Relaxed structures: amorphous Sb38Ge13Se49

A learned potential made each cell by melting and quenching, and DFT then relaxed it at 0 K.

A cell of the glass, with its volume free (13 Ge, 38 Sb and 49 Se atoms), relaxed in r2SCAN+rVV10:
100
Lattice="14.4327 0 0 0 14.4327 0 0 0 14.4327" pbc="T T T"
Se 5.044 4.241 0.022
Ge 11.84 10.781 0.548
Ge 6.33 0.724 0.582
Sb 10.388 1.763 0.712
Se 3.289 9.4 0.894
Sb 7.271 5.162 1.115
Se 4.085 0.97 1.277
Se 11.042 8.587 1.392
Se 7.08 9.501 1.36
Se 9.382 12.747 1.445
Se 10.86 4.206 1.656
Se 12.632 0.381 1.932
Sb 14.21 6.615 1.973
Se 1.328 12.527 2.231
Sb 13.632 3.772 2.392
Ge 7.211 11.808 2.426
Sb 8.159 1.056 2.523
Ge 9.015 8.926 2.556
Sb 2.521 6.091 2.852
Se 7.068 3.422 3.007
Sb 2.046 10.127 3.014
Sb 13.242 12.382 3.02
Se 1.996 3.575 3.151
Se 8.848 6.893 3.794
Se 9.224 10.77 4.074
Se 13.202 7.618 4.189
Sb 12.908 0.471 4.536
Sb 11.803 4.628 4.536
Se 3.993 11.216 4.495
Sb 1.615 0.406 4.69
Sb 4.556 0.49 4.793
Se 10.534 2.325 4.812
Sb 5.276 9.073 5.253
Se 10.836 13.386 5.282
Sb 3.874 3.309 5.369
Se 2.437 6.87 5.388
Se 14.027 10.866 5.507
Ge 0.137 6.643 5.858
Ge 8.546 7.709 6.024
Se 7.41 0.832 6.238
Se 13.931 4.342 6.233
Sb 7.797 10.254 6.188
Sb 7.698 3.797 6.346
Sb 1.298 12.654 6.599
Sb 11.905 11.632 6.899
Se 6.863 6.371 6.956
Se 10.714 7.374 7.016
Sb 1.919 2.031 7.067
Sb 10.214 1.202 7.286
Sb 3.866 14.365 7.545
Se 5.464 3.549 7.829
Se 12.829 1.417 7.87
Se 14.18 7.589 8.039
Se 9.471 3.616 8.215
Sb 4.935 9.141 8.201
Se 2.468 9.993 8.195
Sb 6.308 1.158 8.543
Se 5.548 11.727 8.529
Sb 13.593 13.469 8.557
Se 9.313 12.732 8.897
Sb 13.499 5.229 8.981
Se 1.568 4.551 9.249
Ge 10.167 7.982 9.254
Se 7.931 8.758 9.479
Sb 2.636 7.014 9.574
Se 11.807 9.531 9.884
Sb 2.773 11.684 10.182
Sb 7.322 6.08 10.398
Sb 7.181 12.626 10.391
Se 10.235 5.846 10.464
Se 1.001 1.039 10.623
Se 4.479 5.546 10.908
Se 0.346 10.772 10.853
Sb 10.989 13.244 10.864
Se 13.579 6.702 11.43
Se 7.591 3.245 11.541
Se 4.282 1.394 11.76
Sb 1.654 3.446 11.887
Se 4.052 10.29 11.97
Sb 7.971 10.281 12.023
Sb 1.337 8.03 12.092
Sb 10.804 10.568 12.069
Se 12.168 2.153 12.311
Se 9.2 14.37 12.42
Ge 14.129 0.82 12.56
Se 7.405 6.992 12.761
Sb 11.003 6.035 12.995
Ge 5.981 2.314 13.06
Sb 13.456 4.344 13.08
Ge 0.615 11.466 13.202
Sb 4.631 6.621 13.263
Se 13.271 13.189 13.317
Ge 3.013 0.132 13.609
Sb 9.083 3.925 13.64
Se 1.983 5.935 13.665
Ge 8.479 12.446 13.696
Ge 3.149 11.549 14.027
Se 1.119 1.821 14.21
Se 6.151 12.927 14.156
Se 13.957 9.662 14.395

A cell of the glass, with its volume free (13 Ge, 38 Sb and 49 Se atoms), relaxed in r2SCAN+rVV10:
100
Lattice="14.3409 0 0 0 14.3409 0 0 0 14.3409" pbc="T T T"
Sb 5.975 7.123 0.081
Se 9.246 3.634 0.202
Ge 0.855 0.59 0.495
Sb 8.243 1.226 0.507
Sb 0.109 5.339 0.589
Se 5.886 2.408 0.669
Se 13.546 9.881 0.685
Se 10.319 12.538 0.773
Se 5.808 12.216 1.039
Ge 11.755 1.069 1.424
Se 2.188 2.204 1.587
Se 3.447 9.051 1.687
Se 13.669 13.875 1.916
Ge 4.247 0.826 1.991
Sb 11.043 4.99 2.134
Se 7.453 6.317 2.076
Se 10.548 9.105 2.104
Se 13.005 3.267 2.192
Se 3.662 5.496 2.31
Ge 4.246 11.152 2.491
Sb 1.101 8.503 2.826
Se 2.498 12.661 2.877
Sb 7.747 9.963 2.967
Sb 11.219 11.532 2.96
Sb 6.038 4.112 3.099
Sb 8.357 0.922 3.481
Se 10.936 0.432 3.835
Sb 1.817 4.718 3.935
Se 12.539 6.38 3.935
Sb 0.605 11.175 3.987
Sb 8.822 3.609 4.342
Ge 10.892 8.077 4.292
Se 9.001 11.803 4.287
Se 4.815 1.725 4.353
Se 5.545 10.744 4.443
Sb 4.992 7.635 4.807
Sb 8.182 7.73 4.816
Ge 11.739 2.621 5.108
Sb 2.042 7.3 5.277
Se 1.046 0.196 5.656
Se 5.575 5.145 5.691
Sb 12.677 9.542 5.667
Sb 3.524 3.478 5.892
Se 2.179 10.848 6.032
Ge 13.665 1.558 6.606
Se 8.11 9.551 6.806
Se 11.742 13.105 6.834
Se 8.075 0.343 6.893
Se 0.161 3.9 6.891
Sb 14.14 7.601 7.146
Sb 8.284 2.982 7.153
Se 10.008 6.512 7.371
Se 10.856 2.591 7.511
Sb 5.672 8.577 7.493
Sb 4.63 12.692 7.457
Sb 2.805 0.587 7.551
Sb 0.734 10.199 8.115
Sb 12.019 10.872 8.101
Se 2.717 5.742 8.485
Ge 9.713 8.646 8.61
Sb 10.185 14.259 8.635
Sb 6.632 6.221 8.821
Se 5.363 2.316 8.874
Ge 3.428 9.444 8.989
Se 13.705 1.192 9.135
Sb 1.411 3.44 9.111
Sb 11.707 5.518 9.06
Se 8.795 11.934 9.138
Sb 6.465 14.252 9.116
Sb 1.182 13.704 9.604
Se 4.038 11.65 9.786
Se 7.779 8.108 10.26
Se 12.114 7.734 10.429
Sb 4.321 5.933 10.566
Se 9.681 4.778 10.662
Sb 0.396 7.634 10.76
Se 14.075 4.609 10.914
Se 3.918 8.439 11.157
Se 8.37 1.505 11.281
Se 0.089 10.231 11.333
Ge 9.525 12.084 11.398
Sb 6.045 2.453 11.464
Se 11.149 13.771 11.583
Se 4.926 0.016 11.742
Ge 2.578 0.499 11.695
Ge 9.014 6.869 12.116
Se 10.636 10.169 12.229
Se 2.788 2.852 12.251
Se 6.937 5.555 12.596
Sb 11.036 3.587 12.655
Se 7.613 12.755 12.652
Ge 0.608 3.576 12.922
Se 13.732 1.532 13.159
Se 1.395 7.169 13.247
Sb 5.963 10.82 13.16
Sb 12.271 11.871 13.426
Sb 1.35 9.903 13.598
Se 2.159 13.371 13.606
Sb 11.883 6.165 13.887
Se 7.701 9.033 13.916

A cell of the glass, with its volume free (13 Ge, 38 Sb and 49 Se atoms), relaxed in r2SCAN+rVV10:
100
Lattice="14.5837 0 0 0 14.5837 0 0 0 14.5837" pbc="T T T"
Ge 11.536 12.709 0.024
Se 13.57 13.993 0.119
Se 7.276 4.311 0.983
Sb 7.967 1.572 1.158
Se 1.229 6.892 1.545
Se 3.49 1.076 1.717
Ge 0.34 4.725 1.66
Se 10.343 2.014 1.919
Se 12.572 4.629 1.89
Ge 5.281 10.938 1.98
Sb 5.016 4.756 2.244
Sb 8.601 8.227 2.155
Se 4.711 8.617 2.244
Se 10.873 12.315 2.276
Se 7.563 11.409 2.416
Sb 1.171 1.415 2.821
Se 1.157 10.545 2.821
Se 12.305 8.492 2.879
Sb 9.086 5.548 3.321
Sb 13.206 12.932 3.306
Se 7.023 1.159 3.554
Se 1.373 3.892 3.636
Sb 4.703 2.262 3.669
Ge 6.537 8.17 3.787
Se 4.325 12.195 3.759
Ge 10.112 0.863 4.123
Ge 14.03 9.522 4.134
Sb 10.237 9.412 4.186
Se 12.612 0.587 4.502
Sb 6.492 5.631 4.621
Ge 6.706 11.958 4.74
Sb 2.773 9.743 4.782
Se 1.754 0.536 5.254
Ge 10.086 6.963 5.332
Se 13.04 11.331 5.419
Se 0.699 8.116 5.509
Se 9.865 2.994 5.612
Se 6.615 9.613 5.68
Se 12.284 6.187 5.98
Sb 9.548 13.152 6.089
Sb 2.195 2.714 6.639
Sb 1.793 11.801 6.607
Sb 7.525 2.457 6.893
Sb 12.194 2.675 6.886
Se 8.908 6.504 7.397
Se 4.205 12.476 7.37
Sb 10.052 10.572 7.469
Sb 11.758 14.459 7.58
Se 4.277 1.702 7.89
Se 3.646 8.73 7.869
Sb 7.843 14.369 8.054
Se 4.729 5.384 8.404
Sb 11.347 6.289 8.39
Se 0.787 6.083 8.472
Sb 0.568 14.252 8.484
Se 0.503 2.295 8.558
Sb 14.104 8.403 8.569
Ge 1.712 10.003 8.619
Ge 3.301 14.255 8.704
Se 7.783 10.727 8.912
Se 11.59 3.81 9.127
Ge 2.962 6.798 9.052
Se 7.783 3.42 9.18
Se 11.898 11.06 9.152
Se 9.961 0.425 9.498
Sb 7.454 8.141 9.911
Sb 5.016 3.554 10.269
Se 9.792 8.381 11.022
Sb 3.058 10.333 10.963
Sb 11.053 12.762 11.029
Se 2.443 3.738 11.102
Se 13.72 8.572 11.111
Sb 8.253 12.018 11.149
Sb 4.045 13.478 11.112
Se 13.191 1.337 11.29
Sb 14.518 13.655 11.322
Se 2.943 7.563 11.379
Se 6.149 5.468 11.911
Sb 6.517 0.138 11.963
Sb 9.984 5.188 11.963
Sb 0.578 6.393 12.025
Se 6.293 9.036 12.024
Se 12.48 4.535 12.435
Sb 2.166 0.283 12.72
Se 9.003 2.834 12.794
Se 1.237 10.809 12.8
Sb 8.699 9.791 12.943
Ge 6.829 3.697 13.245
Se 11.691 10.864 13.183
Se 5.167 2.031 13.278
Sb 2.771 4.765 13.468
Se 10.097 14.303 13.532
Sb 12.17 1.446 13.693
Sb 4.809 11.462 13.996
Se 6.707 13.241 14.152
Se 10.04 6.446 14.262
Sb 14.208 7.9 14.34
Se 0.76 3.304 14.394
Ge 12.358 5.9 14.448
Sb 2.199 12.575 14.512

A cell of the glass, with its volume free (13 Ge, 38 Sb and 49 Se atoms), relaxed in r2SCAN+rVV10:
100
Lattice="14.415 0 0 0 14.415 0 0 0 14.415" pbc="T T T"
Sb 5.284 7.045 0.016
Sb 13.68 13.888 0.023
Sb 8.438 3.073 0.305
Se 3.592 5.164 0.652
Ge 7.031 0.796 0.834
Ge 12.575 3.188 0.855
Sb 1.645 9.208 1.049
Se 10.595 1.814 1.065
Sb 13.985 7.208 1.162
Sb 10.69 9.071 1.367
Ge 7.197 11.424 1.4
Se 5.134 2.1 1.514
Se 4.81 11.147 1.495
Se 10.728 13.029 1.512
Se 14.093 1.534 1.684
Sb 0.058 11.443 1.917
Sb 7.911 8.951 2.173
Sb 3.76 13.536 2.185
Sb 1.668 5.57 2.382
Se 12.242 4.806 2.571
Sb 6.627 4.305 2.657
Sb 8.08 13.553 2.773
Sb 11.989 10.775 3.373
Se 8.115 2.4 3.625
Se 8.641 6.028 3.627
Se 4.709 7.778 3.742
Sb 2.141 8.124 3.695
Se 2.313 1.521 3.846
Sb 2.034 11.922 3.935
Se 5.656 13.508 4.143
Sb 12.749 14.152 4.189
Se 12.842 8.374 4.262
Sb 13.958 3.824 4.396
Se 7.771 9.873 4.618
Sb 5.136 10.151 4.711
Se 5.075 4.387 4.861
Sb 11.613 2.24 5.019
Sb 1.025 14.183 5.381
Ge 7.096 2.837 5.833
Sb 3.596 2.455 5.921
Sb 9.234 5.238 6.02
Se 13.016 5.494 6.256
Sb 5.62 0.473 6.391
Sb 10.016 8.071 6.408
Ge 11.5 13.319 6.448
Se 9.472 0.352 6.504
Sb 14.222 8.504 6.456
Se 2.383 5.811 6.722
Se 14.386 11.136 6.693
Se 10.633 11.19 6.697
Sb 6.818 6.597 6.875
Se 4.747 9.214 7.24
Ge 12.6 1.899 7.483
Se 0.529 2.531 7.53
Ge 0.413 4.909 7.676
Se 3.412 12.735 7.672
Se 7.279 12.161 7.871
Se 12.098 8.047 8.144
Se 12.804 14.094 8.328
Se 8.299 8.122 8.413
Ge 5.157 11.243 8.363
Ge 1.544 11.393 8.522
Se 5.882 4.816 8.602
Ge 9.55 1.178 8.747
Sb 3.75 6.236 8.934
Se 11.102 2.99 9.034
Se 7.279 1.677 9.201
Sb 12.136 10.548 9.154
Se 1.611 9.33 9.741
Se 0.023 5.721 9.859
Sb 7.248 13.581 10.109
Se 9.878 13.758 10.235
Se 4.211 1.311 10.286
Se 0.704 12.794 10.274
Se 9.725 5.875 10.529
Sb 1.753 1.992 10.684
Se 10.144 10.242 10.697
Se 5.061 11.024 10.755
Sb 5.75 8.527 10.917
Sb 2.216 4.874 11.005
Sb 12.133 8.761 11.605
Sb 1.534 10.91 11.863
Se 9.154 2.619 12.227
Ge 10.762 4.526 12.25
Se 12.639 0.978 12.347
Ge 8.415 6.534 12.436
Se 3.811 8.185 12.609
Sb 13.373 3.804 12.734
Se 7.764 8.789 12.677
Sb 4.881 2.134 12.766
Se 6.396 5.274 12.763
Se 13.629 10.403 13.023
Se 14.155 6.375 13.131
Ge 10.335 0.47 13.155
Se 5.937 14.234 13.312
Sb 2.089 2.08 13.581
Se 7.915 11.812 13.556
Se 1.851 13.876 13.845
Sb 10.448 11.363 13.952
Se 10.056 5.949 14.093

A cell of the glass, with its volume free (13 Ge, 38 Sb and 49 Se atoms), relaxed in r2SCAN+rVV10:
100
Lattice="14.4311 0 0 0 14.4311 0 0 0 14.4311" pbc="T T T"
Se 5.334 11.283 0.047
Se 4.12 4.406 0.196
Se 14.283 7.774 0.196
Se 5.194 8.106 0.294
Ge 5.936 5.922 0.503
Ge 7.224 2.111 0.719
Se 3.863 0.347 0.902
Se 7.647 14.047 0.867
Sb 11.133 2.333 0.999
Se 1.932 11.685 1.213
Se 11.414 5.551 1.265
Sb 10.678 13.818 1.433
Sb 11.197 8.434 1.709
Sb 8.963 10.683 1.939
Sb 2.925 8.036 2.009
Se 13.308 13.44 2.089
Se 8.928 2.816 2.287
Se 8.676 8.109 2.267
Se 0.571 3.68 2.369
Sb 5.063 2.06 2.493
Sb 5.984 11.701 2.554
Sb 3.439 5.197 2.738
Se 6.258 5.367 2.869
Sb 14.422 11.018 2.936
Sb 3.194 13.1 2.956
Ge 4.896 9.342 3.346
Sb 13.306 5.373 3.694
Sb 1.008 1.715 4.006
Se 1.207 8.135 4.207
Se 6.296 0.539 4.259
Se 11.699 3.312 4.253
Ge 6.168 7.387 4.32
Se 12.349 9.987 4.771
Sb 9.524 14.118 4.805
Se 11.065 7.106 4.851
Se 1.091 12.167 4.905
Se 8.857 11.615 5.004
Sb 12.331 13.823 5.279
Se 2.652 3.197 5.378
Se 4.276 6.225 5.409
Sb 9.403 5.204 5.53
Se 4.292 10.049 5.589
Ge 2.905 8.161 5.847
Sb 13.267 2.118 5.993
Sb 4.661 13.901 5.968
Se 7.773 7.437 6.088
Se 14.234 5.387 6.319
Sb 10.515 10.345 6.671
Sb 14.131 10.257 6.732
Ge 12.297 6.597 6.878
Ge 3.507 1.692 7.013
Ge 8.349 0.087 7.178
Se 7.702 2.385 7.287
Sb 5.797 5.08 7.833
Se 10.614 5.146 7.829
Sb 12.301 12.395 7.761
Se 6.421 13.213 7.754
Se 1.503 0.574 7.856
Se 2.397 7.777 8.104
Se 12.551 8.447 8.315
Sb 6.485 9.258 8.502
Ge 3.956 3.34 8.798
Ge 4.66 7.282 8.896
Se 1.862 11.016 9.029
Se 9.878 14.261 8.972
Se 1.779 4.295 9.306
Sb 9.164 2.472 9.463
Ge 1.006 2.093 9.674
Se 13.046 2.357 9.698
Sb 8.758 7.982 9.779
Se 7.422 4.897 9.929
Se 9.681 10.462 9.918
Sb 0.486 12.968 10.081
Sb 13.051 4.909 10.362
Se 4.648 1.783 10.526
Se 0.435 7.531 10.726
Ge 0.979 9.803 10.935
Se 5.815 10.358 10.881
Se 4.35 6.697 11.165
Se 13.459 11.114 11.262
Sb 8.035 11.76 11.421
Sb 12.064 0.642 11.71
Sb 7.958 1.525 11.928
Se 2.37 13.396 11.942
Sb 2.293 1.55 11.997
Sb 6.234 3.836 12.069
Sb 6.83 7.969 12.08
Se 11.177 6.918 12.203
Sb 10.413 2.878 12.638
Se 14.096 4.485 12.738
Se 2.506 9.794 12.716
Sb 1.91 7.224 12.871
Sb 11.287 9.273 13.346
Se 13.955 1.089 13.496
Se 11.214 12.898 13.489
Se 7.859 5.535 13.61
Sb 8.54 9.902 13.575
Sb 5.739 13.664 13.609
Ge 12.77 6.14 13.83
Sb 13.953 12.902 13.993

A cell of the glass, with its volume free (13 Ge, 38 Sb and 49 Se atoms), relaxed in r2SCAN+rVV10:
100
Lattice="14.3748 0 0 0 14.3748 0 0 0 14.3748" pbc="T T T"
Sb 1.334 4.437 0.002
Se 9.206 13.84 0.039
Se 0.438 11.939 0.257
Se 7.152 10.668 0.388
Se 2.958 0.336 0.574
Ge 3.697 7.327 0.756
Sb 12.894 9.479 0.818
Ge 4.694 11.055 0.825
Sb 4.796 2.151 0.999
Sb 13.321 13.926 1.108
Se 11.875 7.042 1.243
Ge 10.84 12.929 1.576
Se 1.73 6.407 1.7
Se 0.493 2.719 1.781
Sb 9.29 6.009 2.154
Se 6.939 4.416 2.535
Se 5.377 7.934 2.486
Ge 1.011 11.508 2.531
Se 6.251 0.648 2.566
Sb 9.955 10.597 2.63
Se 0.071 9.373 2.927
Ge 13.036 5.666 3.057
Se 10.556 0.323 3.186
Se 10.81 4.301 3.41
Sb 3.49 11.759 3.471
Se 14.2 13.347 3.507
Se 8.021 11.849 3.857
Sb 4.976 5.504 4.07
Se 8.754 7.624 4.117
Ge 3.966 9.18 4.087
Sb 0.987 3.794 4.179
Sb 7.148 2.334 4.281
Sb 2.928 1.605 4.485
Ge 9.798 13.16 4.886
Se 12.883 7.203 4.982
Se 2.563 7.463 5.034
Sb 11.571 11.098 5.003
Sb 12.903 2.434 5.066
Se 4.888 3.052 5.593
Se 5.384 13.573 5.598
Sb 10.716 6.026 5.811
Se 2.019 11.554 5.753
Sb 6.816 6.809 6.091
Se 5.304 9.56 6.053
Se 8.991 0.358 6.438
Sb 9.413 9.798 6.444
Sb 13.77 0.167 6.691
Ge 3.44 13.065 6.94
Se 12.264 4.027 7.077
Se 8.025 4.641 7.078
Ge 3.583 8.2 7.148
Sb 2.106 1.032 7.175
Se 1.66 4.762 7.309
Se 10.821 7.979 7.714
Sb 6.869 13.279 7.754
Se 4.771 6.318 8.009
Sb 1.299 9.112 8.215
Sb 14.282 6.466 8.271
Sb 12.505 11.544 8.445
Se 9.777 11.295 8.553
Se 6.374 1.257 8.796
Sb 10.475 2.631 8.789
Se 4.491 12.155 8.852
Sb 12.908 1.199 9.237
Ge 8.256 5.785 9.238
Se 0.847 12.428 9.176
Sb 7.906 8.46 9.27
Sb 1.335 3.332 9.545
Se 12.962 9.351 9.85
Sb 4.173 0.557 10.034
Sb 10.709 5.189 10.218
Sb 11.339 13.382 10.277
Se 6.633 4.625 10.581
Se 2.282 8.915 10.585
Se 0.815 5.699 10.703
Sb 4.578 6.295 10.827
Se 3.525 3.073 10.894
Sb 5.776 8.934 11.078
Sb 1.009 14.082 11.12
Sb 10.122 8.438 11.168
Se 7.279 12.877 11.298
Se 9.641 1.669 11.429
Sb 0.313 10.285 11.608
Se 2.754 12.282 11.978
Se 13.729 2.691 12.246
Se 13.048 13.252 12.286
Ge 5.594 14.319 12.27
Sb 9.056 4.201 12.411
Se 10.308 10.709 12.553
Sb 13.194 5.211 12.936
Se 9.025 7.127 13.188
Ge 8.403 11.994 13.174
Sb 11.588 1.588 13.256
Se 6.42 1.915 13.35
Se 14.253 8.305 13.322
Sb 6.619 8.035 13.639
Se 4.791 5.71 13.745
Ge 4.149 13.036 13.753
Se 3.44 9.371 13.894
Se 11.032 3.989 14.285
